Relaxed crystal structures

NiCoCr4S8 (F-43m), relaxed in r2SCAN:
{"group": "F-43m", "cell": {"a": 9.884}, "sites": [["Ni", "4a", 0, 0, 0], ["Co", "4c", 0.25, 0.25, 0.25], ["Cr", "16e", 0.6251, 0.6251, 0.6251], ["S", "16e", 0.3828, 0.3828, 0.3828], ["S", "16e", 0.8676, 0.8676, 0.8676]]}

Mg2AlCr3S8 (R-3m), relaxed in r2SCAN:
{"group": "R-3m", "cell": {"a": 7.209, "c": 17.569}, "sites": [["Mg", "6c", 0, 0, 0.3759], ["Al", "3a", 0, 0, 0], ["Cr", "9d", 0.5, 0, 0.5], ["S", "6c", 0, 0, 0.2377], ["S", "18h", 0.1499, 0.8501, 0.0872]]}

Lu4MnS7 (Cm), relaxed in r2SCAN:
{"group": "Cm", "cell": {"a": 12.327, "b": 3.714, "c": 11.298, "beta": 104.73}, "sites": [["Lu", "2a", 0, 0, 0], ["Lu", "2a", 0.1133, 0, 0.4351], ["Lu", "2a", 0.3057, 0, 0.2022], ["Lu", "2a", 0.6942, 0, 0.8029], ["Mn", "2a", 0.8856, 0, 0.5839], ["S", "2a", 0.0367, 0, 0.7832], ["S", "2a", 0.2638, 0, 0.6509], ["S", "2a", 0.3402, 0, 0.9537], ["S", "2a", 0.4953, 0, 0.5052], ["S", "2a", 0.6593, 0, 0.0562], ["S", "2a", 0.742, 0, 0.3627], ["S", "2a", 0.9619, 0, 0.2192]]}

Lu4MnS7 (C2/m), relaxed in r2SCAN:
{"group": "C2/m", "cell": {"a": 12.344, "b": 3.74, "c": 11.365, "beta": 104.81}, "sites": [["Mn", "2a", 0, 0, 0], ["Lu", "4i", 0.1122, 0, 0.4141], ["Lu", "4i", 0.3008, 0, 0.173], ["S", "4i", 0.0393, 0, 0.7927], ["S", "4i", 0.2583, 0, 0.6439], ["S", "4i", 0.3453, 0, 0.9495], ["S", "2d", 0.5, 0, 0.5]]}

Mn3GaVSe8 (R3m), relaxed in r2SCAN:
{"group": "R3m", "cell": {"a": 7.429, "c": 18.204}, "sites": [["Mn", "9b", 0.157, 0.843, 0], ["Ga", "3a", 0, 0, 0.5405], ["V", "3a", 0, 0, 0.156], ["Se", "3a", 0, 0, 0.4062], ["Se", "3a", 0, 0, 0.9204], ["Se", "9b", 0.1553, 0.8447, 0.2512], ["Se", "9b", 0.1744, 0.8256, 0.7457]]}

Mn5PdS8 (F-43m), relaxed in r2SCAN:
{"group": "F-43m", "cell": {"a": 10.07}, "sites": [["Mn", "4a", 0, 0, 0], ["Mn", "16e", 0.6245, 0.6245, 0.6245], ["Pd", "4c", 0.25, 0.25, 0.25], ["S", "16e", 0.3852, 0.3852, 0.3852], ["S", "16e", 0.8655, 0.8655, 0.8655]]}

Mn5PdS8 (C2/m), relaxed in r2SCAN:
{"group": "C2/m", "cell": {"a": 12.198, "b": 7.265, "c": 7.327, "beta": 126.28}, "sites": [["Mn", "2a", 0, 0, 0], ["Mn", "4e", 0.25, 0.25, 0], ["Mn", "4i", 0.3746, 0, 0.6225], ["Pd", "2c", 0, 0, 0.5], ["S", "4i", 0.2404, 0, 0.2297], ["S", "4i", 0.249, 0, 0.7749], ["S", "8j", 0.0078, 0.2293, 0.7521]]}

CuAl2Cr3S8 (R3m), relaxed in r2SCAN:
{"group": "R3m", "cell": {"a": 7.019, "c": 17.247}, "sites": [["Cu", "3a", 0, 0, 0], ["Al", "3a", 0, 0, 0.2509], ["Al", "3a", 0, 0, 0.6333], ["Cr", "9b", 0.1707, 0.8293, 0.4584], ["S", "3a", 0, 0, 0.3826], ["S", "3a", 0, 0, 0.8678], ["S", "9b", 0.1571, 0.8429, 0.713], ["S", "9b", 0.1775, 0.8225, 0.2082]]}
